Relaxed structures from a DFT study of an adlayer of Cp on Ru(10-11)

They can include metastable forms and reference structures, such as a clean host or a free molecule. Learned potentials proposed many of the starting structures, and made any amorphous part.

A slab (C15H15Ru56), relaxed in rev-vdW-DF2 with the first 28 atoms held:
86
Lattice="9.7555 0 0 -4.8777 9.4871 0 0 0 25" pbc="T T F"
Ru 3.493 0 6
Ru 8.371 1.355 6
Ru 3.493 2.711 6
Ru -1.385 4.066 6
Ru 3.493 5.421 6
Ru -1.385 6.777 6
Ru 3.493 8.132 6
Ru 0.866 0 6.343
Ru 5.743 1.355 6.343
Ru 0.866 2.711 6.343
Ru 5.744 4.066 6.343
Ru 0.866 5.421 6.343
Ru 5.744 6.777 6.343
Ru 0.866 8.132 6.343
Ru 7.241 0 8.058
Ru 2.363 1.355 8.058
Ru 7.241 2.711 8.058
Ru 2.363 4.066 8.058
Ru -2.515 5.421 8.058
Ru 2.363 6.777 8.058
Ru -2.515 8.132 8.058
Ru 4.614 0 8.401
Ru -0.264 1.355 8.401
Ru 4.614 2.711 8.401
Ru -0.264 4.066 8.401
Ru 4.614 5.421 8.401
Ru -0.264 6.777 8.401
Ru 4.614 8.132 8.401
Ru 1.201 0.003 10.128
Ru 6.081 1.362 10.135
Ru 1.223 2.724 10.134
Ru 6.107 4.069 10.14
Ru 1.204 5.425 10.14
Ru 6.109 6.783 10.138
Ru 1.222 8.134 10.133
Ru 8.339 0.006 10.5
Ru 3.457 1.356 10.502
Ru -1.386 2.706 10.495
Ru 3.491 4.059 10.461
Ru -1.41 5.424 10.497
Ru 3.487 6.793 10.46
Ru -1.389 8.15 10.499
Ru 5.004 5.427 12.101
Ru 5.005 0.033 12.157
Ru 0.123 1.327 12.157
Ru 5.064 2.72 12.178
Ru 0.158 4.079 12.198
Ru 0.164 6.769 12.19
Ru 5.069 8.128 12.179
Ru 2.392 5.421 12.385
Ru 2.423 0.017 12.507
Ru 7.3 1.35 12.505
Ru 2.385 2.75 12.478
Ru 7.274 4.089 12.49
Ru -2.475 6.768 12.489
Ru 2.395 8.102 12.473
C -0.017 5.412 14.146
C 4.679 0.645 14.248
C -0.249 0.717 14.244
C 5.114 2.059 14.238
C 5.116 8.806 14.239
C 3.922 2.897 14.313
C -0.909 4.233 14.265
C -0.884 6.611 14.258
C 3.958 7.927 14.323
C 3.206 0.636 14.419
C 8.032 0.666 14.417
C 2.756 2.045 14.48
C -2.271 4.703 14.532
C -2.255 6.173 14.53
C 2.761 8.729 14.493
H -0.552 3.298 14.696
H 3.965 3.926 14.671
H 0.936 5.406 14.689
H 4.037 6.894 14.666
H -0.506 7.54 14.683
H 0.297 1.447 14.847
H 6.014 2.379 14.76
H -3.724 8.525 14.754
H 0.379 9.421 14.844
H 7.587 1.376 15.127
H 1.917 2.362 15.104
H 1.938 8.377 15.121
H -2.085 9.401 15.136
H 6.804 4.152 15.189
H -2.92 6.74 15.188

A slab (C20H20Ru56), relaxed in rev-vdW-DF2 with the first 28 atoms held:
96
Lattice="9.7555 0 0 -4.8777 9.4871 0 0 0 25" pbc="T T F"
Ru 3.493 0 6
Ru 8.371 1.355 6
Ru 3.493 2.711 6
Ru -1.385 4.066 6
Ru 3.493 5.421 6
Ru -1.385 6.777 6
Ru 3.493 8.132 6
Ru 0.866 0 6.343
Ru 5.743 1.355 6.343
Ru 0.866 2.711 6.343
Ru 5.744 4.066 6.343
Ru 0.866 5.421 6.343
Ru 5.744 6.777 6.343
Ru 0.866 8.132 6.343
Ru 7.241 0 8.058
Ru 2.363 1.355 8.058
Ru 7.241 2.711 8.058
Ru 2.363 4.066 8.058
Ru -2.515 5.421 8.058
Ru 2.363 6.777 8.058
Ru -2.515 8.132 8.058
Ru 4.614 0 8.401
Ru -0.264 1.355 8.401
Ru 4.614 2.711 8.401
Ru -0.264 4.066 8.401
Ru 4.614 5.421 8.401
Ru -0.264 6.777 8.401
Ru 4.614 8.132 8.401
Ru 6.076 1.364 10.114
Ru 1.227 2.72 10.148
Ru 6.079 4.064 10.108
Ru 1.242 5.433 10.135
Ru 6.1 6.793 10.145
Ru 1.216 8.14 10.15
Ru -3.659 9.479 10.133
Ru 8.343 0.019 10.489
Ru 3.442 1.363 10.502
Ru -1.394 2.728 10.488
Ru 3.459 4.082 10.469
Ru -1.418 5.419 10.51
Ru 3.473 6.786 10.499
Ru -1.401 8.136 10.475
Ru 0.137 1.325 12.129
Ru 5.013 2.702 12.12
Ru 0.142 4.102 12.141
Ru 0.208 6.782 12.135
Ru 5.045 8.136 12.135
Ru 0.174 9.482 12.124
Ru 5.108 5.424 12.154
Ru 7.238 1.323 12.446
Ru 7.278 4.064 12.52
Ru 2.411 5.452 12.464
Ru -2.443 6.794 12.533
Ru 2.413 8.163 12.524
Ru -2.485 9.481 12.521
Ru 2.351 2.744 12.629
C -0.871 7.437 13.987
C -0.987 8.924 14.018
C 4.158 5.251 14.149
H 4.796 0.054 14.248
C 0.07 1.476 14.233
C 8.433 1.896 14.16
C 5.262 3.141 14.211
C 5.477 4.599 14.172
H 0.129 6.948 14.15
C 3.82 2.905 14.289
C -1.367 3.378 14.263
C 0.043 3.83 14.257
C 3.123 4.211 14.293
C 0.937 2.644 14.388
H 2.075 6.842 14.62
H 0.321 0.529 14.69
H 7.689 1.267 14.697
H 4.041 6.173 14.71
C -1.982 6.891 14.749
H 4.557 7.928 14.712
C -2.232 9.213 14.738
H 5.923 2.491 14.789
H 0.292 4.745 14.807
H 6.238 5.08 14.779
H 3.504 2.08 14.924
C 2.308 7.896 14.851
H 2.345 4.399 15.035
H 7.742 3.781 15.059
H 2.406 0.661 15.236
H 1.62 2.613 15.248
H -1.968 5.905 15.208
C -2.765 7.973 15.197
C 3.666 8.234 15.258
H -3.605 7.877 15.882
C 1.455 8.54 15.852
H 0.388 8.383 15.977
C 3.623 9.066 16.358
C 2.248 9.242 16.733
H 9.352 0.052 16.849
H 6.775 0.314 17.6

A slab (C20H20Ru56), relaxed in rev-vdW-DF2 with the first 28 atoms held:
96
Lattice="9.7555 0 0 -4.8777 9.4871 0 0 0 25" pbc="T T F"
Ru 3.493 0 6
Ru 8.371 1.355 6
Ru 3.493 2.711 6
Ru -1.385 4.066 6
Ru 3.493 5.421 6
Ru -1.385 6.777 6
Ru 3.493 8.132 6
Ru 0.866 0 6.343
Ru 5.743 1.355 6.343
Ru 0.866 2.711 6.343
Ru 5.744 4.066 6.343
Ru 0.866 5.421 6.343
Ru 5.744 6.777 6.343
Ru 0.866 8.132 6.343
Ru 7.241 0 8.058
Ru 2.363 1.355 8.058
Ru 7.241 2.711 8.058
Ru 2.363 4.066 8.058
Ru -2.515 5.421 8.058
Ru 2.363 6.777 8.058
Ru -2.515 8.132 8.058
Ru 4.614 0 8.401
Ru -0.264 1.355 8.401
Ru 4.614 2.711 8.401
Ru -0.264 4.066 8.401
Ru 4.614 5.421 8.401
Ru -0.264 6.777 8.401
Ru 4.614 8.132 8.401
Ru 6.081 1.368 10.105
Ru 1.213 2.721 10.13
Ru 6.082 4.068 10.144
Ru 6.085 6.785 10.144
Ru 1.213 8.131 10.129
Ru -3.672 9.481 10.108
Ru 1.228 5.425 10.154
Ru 3.457 1.375 10.479
Ru 8.354 2.711 10.501
Ru 3.494 4.071 10.504
Ru -1.409 5.423 10.504
Ru 3.493 6.777 10.502
Ru -1.4 8.138 10.499
Ru 3.46 9.477 10.479
Ru 0.12 1.386 12.132
Ru 0.168 4.056 12.138
Ru 0.164 6.788 12.138
Ru 0.121 9.461 12.133
Ru 5.026 2.685 12.166
Ru 5.029 5.423 12.172
Ru 5.026 8.163 12.168
Ru 2.397 0.014 12.474
Ru 7.276 1.346 12.474
Ru 2.403 2.694 12.469
Ru 7.291 4.047 12.541
Ru 2.373 5.427 12.463
Ru -2.463 6.799 12.544
Ru 2.401 8.158 12.465
H 0.047 4.162 14.016
H 0.08 6.673 14.022
C 5.071 1.389 14.129
C -4.683 9.438 14.132
C -0.251 1.339 14.249
C 3.9 2.278 14.193
C 1.053 4.669 14.241
C 1.073 6.142 14.241
C 3.905 8.546 14.195
C 4.631 0 14.252
C 5.38 5.421 14.307
C 3.2 0.004 14.445
C 8.074 1.33 14.445
C 2.746 1.385 14.353
C 2.747 9.432 14.356
C 6.261 4.251 14.485
C 6.27 6.585 14.489
H 5.966 1.685 14.651
C -2.145 4.682 14.669
C -2.139 6.143 14.668
H -3.79 9.147 14.66
H 0.323 2.1 14.769
H 3.933 3.205 14.766
H 4.382 5.423 14.767
H 3.941 7.614 14.759
H 0.33 8.726 14.769
H 5.897 3.339 14.936
H -3.843 7.497 14.946
H 1.897 1.678 14.952
H 1.902 9.136 14.961
H 7.62 2.047 15.131
H -2.132 8.77 15.128
H -1.401 4.095 15.207
H -1.387 6.724 15.203
C 1.679 4.252 15.468
C 1.713 6.54 15.469
H 1.803 3.238 15.832
H 1.866 7.55 15.833
C 2.077 5.39 16.177
H 2.6 5.383 17.133

A slab (C20H20Ru56), relaxed in rev-vdW-DF2 with the first 28 atoms held:
96
Lattice="9.7555 0 0 -4.8777 9.4871 0 0 0 25" pbc="T T F"
Ru 3.493 0 6
Ru 8.371 1.355 6
Ru 3.493 2.711 6
Ru -1.385 4.066 6
Ru 3.493 5.421 6
Ru -1.385 6.777 6
Ru 3.493 8.132 6
Ru 0.866 0 6.343
Ru 5.743 1.355 6.343
Ru 0.866 2.711 6.343
Ru 5.744 4.066 6.343
Ru 0.866 5.421 6.343
Ru 5.744 6.777 6.343
Ru 0.866 8.132 6.343
Ru 7.241 0 8.058
Ru 2.363 1.355 8.058
Ru 7.241 2.711 8.058
Ru 2.363 4.066 8.058
Ru -2.515 5.421 8.058
Ru 2.363 6.777 8.058
Ru -2.515 8.132 8.058
Ru 4.614 0 8.401
Ru -0.264 1.355 8.401
Ru 4.614 2.711 8.401
Ru -0.264 4.066 8.401
Ru 4.614 5.421 8.401
Ru -0.264 6.777 8.401
Ru 4.614 8.132 8.401
Ru 6.076 1.363 10.113
Ru 1.226 2.72 10.147
Ru 6.078 4.064 10.108
Ru 1.241 5.433 10.135
Ru 6.099 6.793 10.145
Ru -3.659 9.478 10.133
Ru 1.216 8.139 10.15
Ru 8.343 0.019 10.488
Ru 3.442 1.364 10.502
Ru -1.395 2.727 10.489
Ru 3.458 4.081 10.469
Ru -1.418 5.418 10.51
Ru 3.472 6.786 10.499
Ru -1.402 8.136 10.475
Ru 0.136 1.325 12.128
Ru 5.013 2.702 12.118
Ru 0.14 4.101 12.141
Ru 0.206 6.781 12.135
Ru 5.044 8.136 12.135
Ru 0.173 9.482 12.124
Ru 5.107 5.422 12.155
Ru 7.239 1.322 12.448
Ru 7.278 4.063 12.52
Ru 2.409 5.452 12.464
Ru -2.445 6.794 12.532
Ru 2.412 8.163 12.524
Ru -2.486 9.481 12.521
Ru 2.35 2.744 12.63
C -0.874 7.437 13.987
C -0.993 8.924 14.019
C 4.152 5.248 14.149
H 4.789 0.057 14.25
C 0.058 1.475 14.232
C 8.42 1.894 14.169
C 5.247 3.134 14.211
C 5.468 4.591 14.171
H 0.126 6.95 14.152
C 3.805 2.903 14.296
C -1.378 3.376 14.268
C 0.033 3.829 14.257
C 3.114 4.211 14.297
C 0.926 2.643 14.385
H 2.07 6.842 14.614
H 0.312 0.528 14.689
H 7.68 1.268 14.713
H 4.039 6.17 14.71
C -1.986 6.889 14.748
H 4.553 7.92 14.71
C -2.239 9.211 14.737
H 5.909 2.483 14.787
H 0.282 4.744 14.806
H 6.231 5.069 14.778
C 2.304 7.895 14.848
H 3.488 2.083 14.937
H 2.332 4.402 15.034
H 7.732 3.782 15.063
H 2.397 0.658 15.235
H 1.61 2.612 15.245
H -1.973 5.903 15.206
C -2.771 7.969 15.194
C 3.663 8.227 15.257
C 1.453 8.539 15.85
H -3.612 7.872 15.878
H 0.386 8.385 15.975
C 3.622 9.056 16.358
C 2.248 9.236 16.734
H 9.352 0.039 16.851
H 6.776 0.307 17.602

A slab (C20H20Ru56), relaxed in rev-vdW-DF2 with the first 28 atoms held:
96
Lattice="9.7555 0 0 -4.8777 9.4871 0 0 0 25" pbc="T T F"
Ru 3.493 0 6
Ru 8.371 1.355 6
Ru 3.493 2.711 6
Ru -1.385 4.066 6
Ru 3.493 5.421 6
Ru -1.385 6.777 6
Ru 3.493 8.132 6
Ru 0.866 0 6.343
Ru 5.743 1.355 6.343
Ru 0.866 2.711 6.343
Ru 5.744 4.066 6.343
Ru 0.866 5.421 6.343
Ru 5.744 6.777 6.343
Ru 0.866 8.132 6.343
Ru 7.241 0 8.058
Ru 2.363 1.355 8.058
Ru 7.241 2.711 8.058
Ru 2.363 4.066 8.058
Ru -2.515 5.421 8.058
Ru 2.363 6.777 8.058
Ru -2.515 8.132 8.058
Ru 4.614 0 8.401
Ru -0.264 1.355 8.401
Ru 4.614 2.711 8.401
Ru -0.264 4.066 8.401
Ru 4.614 5.421 8.401
Ru -0.264 6.777 8.401
Ru 4.614 8.132 8.401
Ru 1.219 0.007 10.131
Ru 6.105 1.355 10.138
Ru 1.201 2.711 10.094
Ru 1.215 5.427 10.13
Ru 6.112 4.081 10.18
Ru 6.109 6.784 10.15
Ru 1.213 8.136 10.151
Ru 8.364 0.006 10.473
Ru 3.472 1.385 10.505
Ru 8.336 2.709 10.489
Ru 3.47 4.069 10.503
Ru -1.403 5.438 10.496
Ru 3.492 6.767 10.482
Ru -1.4 8.146 10.476
Ru 0.145 4.057 12.123
Ru 5.022 8.143 12.124
Ru 0.171 1.362 12.16
Ru 5.003 2.745 12.175
Ru 5.045 5.411 12.199
Ru 0.16 6.797 12.162
Ru 0.168 9.481 12.165
Ru 2.38 8.122 12.421
Ru 2.411 0.025 12.475
Ru 7.259 1.298 12.483
Ru 2.4 2.739 12.489
Ru 7.33 4.042 12.523
Ru 2.349 5.462 12.479
Ru -2.482 6.807 12.557
C 0.095 2.44 14.127
C -0.898 7.451 14.146
C -0.698 3.693 14.232
C -1.091 8.934 14.152
C 8.916 1.319 14.255
C 4.709 3.319 14.275
C 4.972 4.777 14.27
C 3.693 5.466 14.346
C 3.262 3.14 14.422
H 0.095 7.03 14.403
H 4.59 0.095 14.544
C 7.589 1.847 14.522
C 7.681 3.309 14.528
C 2.636 4.474 14.455
C -2.495 9.162 14.544
H 9.201 0.341 14.643
H 1.042 2.391 14.659
H -0.282 4.583 14.709
H 3.607 6.475 14.745
C -2.108 6.825 14.656
C -3.106 7.841 14.697
H 5.35 2.648 14.85
H 5.812 5.2 14.811
H 1.722 4.661 15.022
H 2.035 0.516 15.148
H 2.919 2.341 15.088
H 5.645 7.698 15.094
H 6.888 1.288 15.154
H 7.083 3.888 15.234
H -2.144 5.867 15.169
H 1.704 7.01 15.721
C 1.959 7.956 16.195
H 4.182 7.781 16.462
C 3.267 8.354 16.601
H -0.051 8.837 16.661
C 1.033 8.905 16.714
C 8.027 0.053 17.339
C 6.642 0.395 17.41
H 8.843 0.605 17.804
H 6.225 1.246 17.946
